Relaxed surfaces of NaHg6InSi4O4F24 (C2)

Miller indices refer to the conventional cell with roughly a = 11.4 Å, b = 7.2 Å, c = 12.1 Å, beta = 106.5°. A slab's termination, or an adsorbate's site, needn't be the most stable one. Unless it was free, the lattice is the bulk crystal's, which may come from another functional.

A (10-1) slab (72 F, 18 Hg, 3 In, 3 Na, 12 O and 12 Si atoms), relaxed in r2SCAN with the first 42 atoms held:
120
Lattice="7.2851 0 0 0 14.1243 0 0 0 28.5542" pbc="T T F"
Hg 4.814 11.49 11.735
Hg 1.172 4.212 12.115
Hg 1.143 11.033 12.305
F 3.114 8.054 12.495
F 2.876 1.092 12.561
F 0.38 1.798 12.973
F 5.473 6.484 13.045
Si 6.701 7.674 13.028
F 5.564 8.887 13.012
O 3.146 11.344 13.045
F 0.51 13.533 13.043
Si 6.597 0.557 13.08
F 5.307 1.78 13.072
O 3.105 4.105 13.143
F 0.596 6.453 13.126
F 0.649 8.816 13.131
F 5.379 13.542 13.078
F 6.551 4.105 13.805
F 6.616 11.198 13.78
In 3.629 2.359 14.277
Hg 3.088 5.861 14.295
Na 3.775 9.421 14.277
Hg 3.088 12.98 14.259
F 6.551 0.612 14.749
F 6.616 7.644 14.775
O 3.105 0.612 15.412
F 0.649 10.026 15.423
F 0.596 12.388 15.428
F 5.307 2.937 15.482
Si 6.597 4.16 15.474
F 0.51 5.308 15.511
F 5.379 5.3 15.476
O 3.146 7.497 15.509
F 5.564 9.955 15.542
Si 6.701 11.168 15.527
F 5.473 12.357 15.509
F 0.38 2.919 15.581
F 2.876 3.625 15.993
F 3.114 10.788 16.059
Hg 1.143 7.808 16.249
Hg 1.172 0.505 16.439
Hg 4.814 7.352 16.82
F 3.421 5.304 6.965
F 3.215 12.705 7.258
F 1.904 2.999 7.461
F 4.201 3.135 7.532
F 1.692 10.409 7.511
F 4.024 10.543 7.885
Si 2.903 4.172 7.959
Si 2.705 11.465 8.127
Hg 4.72 0.794 8.2
O 6.742 8.374 8.222
Hg 4.831 7.808 8.299
F 1.567 5.056 8.422
F 6.09 5.175 8.378
F 1.186 12.482 8.419
O 6.759 1.134 8.501
Hg 6.708 3.231 8.755
F 5.547 12.727 8.788
F 2.745 0.746 9.049
F 2.867 7.703 8.998
F 3.471 4.247 9.469
Na 0.221 6.476 9.523
Hg 6.761 9.955 9.457
F 2.867 11.521 9.724
In 7.178 13.532 9.69
F 4.088 2.04 10.641
F 4.135 9.128 10.564
F 1.696 2.092 10.669
F 4.258 6.766 10.718
F 1.786 9.028 10.685
Si 2.864 0.945 10.801
O 6.85 4.357 10.85
Si 3.013 7.888 10.843
O 6.798 11.543 10.829
F 1.942 6.624 10.924
F 1.64 13.847 10.869
F 3.948 13.826 10.868
F 6.466 0.552 11.342
F 6.752 7.656 11.358
Hg 4.985 4.445 11.729
Hg 4.985 0.273 16.825
F 6.466 4.165 17.213
F 6.752 11.185 17.196
F 1.942 12.217 17.63
O 6.85 0.36 17.704
F 1.64 4.994 17.685
F 3.948 5.015 17.686
O 6.798 7.299 17.725
Si 3.013 10.953 17.711
Si 2.864 3.772 17.753
F 4.258 12.076 17.837
F 1.696 2.625 17.885
F 4.088 2.677 17.913
F 1.786 9.813 17.869
F 4.135 9.714 17.99
F 2.867 7.32 18.83
In 7.178 5.309 18.864
Na 0.221 12.365 19.031
F 3.471 0.47 19.085
Hg 6.761 8.887 19.098
F 2.745 3.971 19.505
F 2.867 11.138 19.556
Hg 6.708 1.486 19.799
F 5.547 6.114 19.766
O 6.759 3.583 20.053
F 1.186 6.359 20.135
F 1.567 13.785 20.132
F 6.09 13.667 20.176
O 6.742 10.467 20.332
Hg 4.831 11.034 20.255
Hg 4.72 3.923 20.354
Si 2.705 7.376 20.427
Si 2.903 0.545 20.595
F 4.024 8.299 20.669
F 4.201 1.582 21.022
F 1.692 8.432 21.043
F 1.904 1.718 21.093
F 3.215 6.137 21.296
F 3.421 13.537 21.589

A (001) slab (24 F, 6 Hg, 1 In, 1 Na, 4 O and 4 Si atoms), relaxed in r2SCAN with the first 18 atoms held:
40
Lattice="6.7279 0 0 -2.7836 6.125 0 0 0 26.2658" pbc="T T F"
F 3.664 4.039 10.971
F -1.727 6.051 10.959
O 0.244 3.536 11.273
Hg 5.256 2.342 11.932
Hg 1.86 2.475 12.094
Hg 0.299 5.5 12.629
O 3.504 1.486 12.78
F -0.03 0.729 13.235
F -1.791 4.689 13.31
F 2.568 4.856 13.306
Si 3.776 5.539 14.305
F -0.745 2.765 14.806
F 1.639 2.649 14.917
F 0.489 4.79 14.931
Na 3.881 1.991 15.064
F 1.104 0.061 15.197
F 5.407 0.222 15.212
F 3.715 4.225 15.322
F 3.179 1.905 5.77
F 5.462 0.899 6.264
Si 4.073 1.247 6.858
F 0.588 6.005 7.277
F 0.417 3.089 7.915
F 4.156 2.157 8.112
F -0.185 0.621 9.023
F -1.794 4.633 9.039
F 2.508 4.71 9.061
In 0.35 4.525 9.19
F 3.224 0.184 10.028
Si 3.754 5.46 10.006
F 5.409 0.029 11.042
Si 0.431 3.374 15.778
F -0.78 4.063 16.847
F 0.299 2.023 16.877
F 1.546 4.037 16.946
O 3.557 1.447 17.342
Hg 1.816 0.231 17.452
Hg 5.21 0.32 17.738
Hg 3.771 3.439 17.842
O 4.045 5.405 18.388

A (112) slab (72 F, 18 Hg, 3 In, 3 Na, 12 O and 12 Si atoms), relaxed in r2SCAN with the first 52 atoms held:
120
Lattice="6.7279 0 0 1.7582 18.3756 0 0 0 28.5256" pbc="T T F"
Si 5.669 11.338 11.621
F 6.831 12.627 11.843
F 3.22 0.376 11.864
O 3.119 3.791 11.977
F 4.461 12.502 11.952
F 0.055 0.269 12.533
F 0.676 6.131 12.584
F 5.01 6.151 12.665
Na 2.991 8.87 12.685
O 2.137 14.816 12.672
Hg 2.192 12.439 12.885
Si 6.264 7.33 12.978
F 6.194 17.152 13.102
F 7.476 8.459 13.219
F 5.558 14.623 13.225
Hg 1.484 3.522 13.268
F 5.807 11.01 13.284
F 3.782 17.107 13.345
F 5.093 8.44 13.378
Hg 4.884 3.995 13.571
Si 5.112 18.291 13.576
F 4.521 1.099 13.737
F 2.161 1.044 13.868
F 2.825 6.987 13.915
O 2.614 10.719 14.118
O 6.631 3.125 14.491
F 6.894 13.083 14.522
F 6.327 6.803 14.576
F 4.466 13.053 14.616
In 2.399 15.797 14.564
Si 5.684 14.176 14.828
F 6.928 15.462 14.974
Hg 6.685 1.084 15.085
F 3.358 3.044 15.242
F 4.42 15.384 15.152
F 5.198 17.835 15.169
F 4.158 5.56 15.264
Hg 7.697 10.397 15.278
Hg 4.365 10.603 15.317
F 1.734 5.426 15.356
Si 2.885 6.628 15.537
F 4.047 7.917 15.758
F 2.195 14.042 15.78
F 1.678 7.792 15.868
O 2.093 17.457 15.893
F 5.757 13.934 16.449
F 4.62 1.421 16.5
F 2.226 1.441 16.58
Na 6.935 4.161 16.601
O 6.082 10.106 16.588
Hg 6.136 7.729 16.801
Si 3.48 2.62 16.894
F 6.274 4.15 7.834
F 7.655 11.846 7.991
F 3.565 12.647 8.209
F 6.129 9.097 8.579
F 2.705 10.442 8.552
Na 5.923 13.499 8.801
F 3.042 1.837 8.95
F 0.604 6.035 8.856
Si 2.246 12.046 8.895
Si 6.116 4.895 9.205
F 5.04 6.139 9.208
F 1.68 13.575 9.318
F 6.571 1.622 9.538
Hg 1.06 8.399 9.636
Hg 4.39 8.566 9.578
F 4.8 3.935 9.723
F 5.54 11.714 9.995
O 5.513 15.297 10.261
F 2.694 17.897 10.398
F 6.948 4.462 10.505
F 2.342 11.667 10.463
O 2.769 7.71 10.557
F 5.293 0.106 10.666
In 3.872 1.992 10.668
Si 0.086 0.797 10.933
Hg 2.869 5.686 11.153
F 1.337 1.853 11.295
F 6.125 7.715 11.304
F 6.901 10.269 11.267
Hg 3.855 15.223 11.407
F 4.453 10.155 11.451
Hg 7.154 15.304 11.458
F 5.616 2.31 11.707
F 4.696 3.727 17.146
F 3.516 12.561 17.093
F 3.043 6.321 17.189
Hg 7.138 17.173 17.151
F 2.282 3.701 17.319
F 7.868 12.413 17.254
Hg 3.853 17.613 17.438
Si 2.361 13.654 17.545
F 2.615 9.63 17.608
F 3.437 14.961 17.618
F 7.858 14.793 17.758
O 6.624 5.998 18.09
F 3.513 2.016 18.449
O 5.567 16.867 18.403
In 6.261 11.504 18.509
F 4.338 10.569 18.787
F 6.482 2.896 18.95
F 4.56 8.249 18.863
F 0.698 0.704 18.967
Si 3.259 9.239 19.035
Hg 5.598 14.856 19.027
Hg 4.945 5.567 19.139
F 7.176 9.884 19.115
F 2.426 13.3 19.116
Hg 1.617 5.51 19.176
F 2.264 7.937 19.241
O 5.76 13.014 19.674
F 5.305 1.112 20.107
Si 6.899 1.795 20.185
O 3.333 4.987 20.208
F 1.652 2.635 20.326
Hg 3.97 2.891 20.527
F 2.969 9.797 20.483
F 6.172 2.952 21.294
F 0.596 0.788 21.376
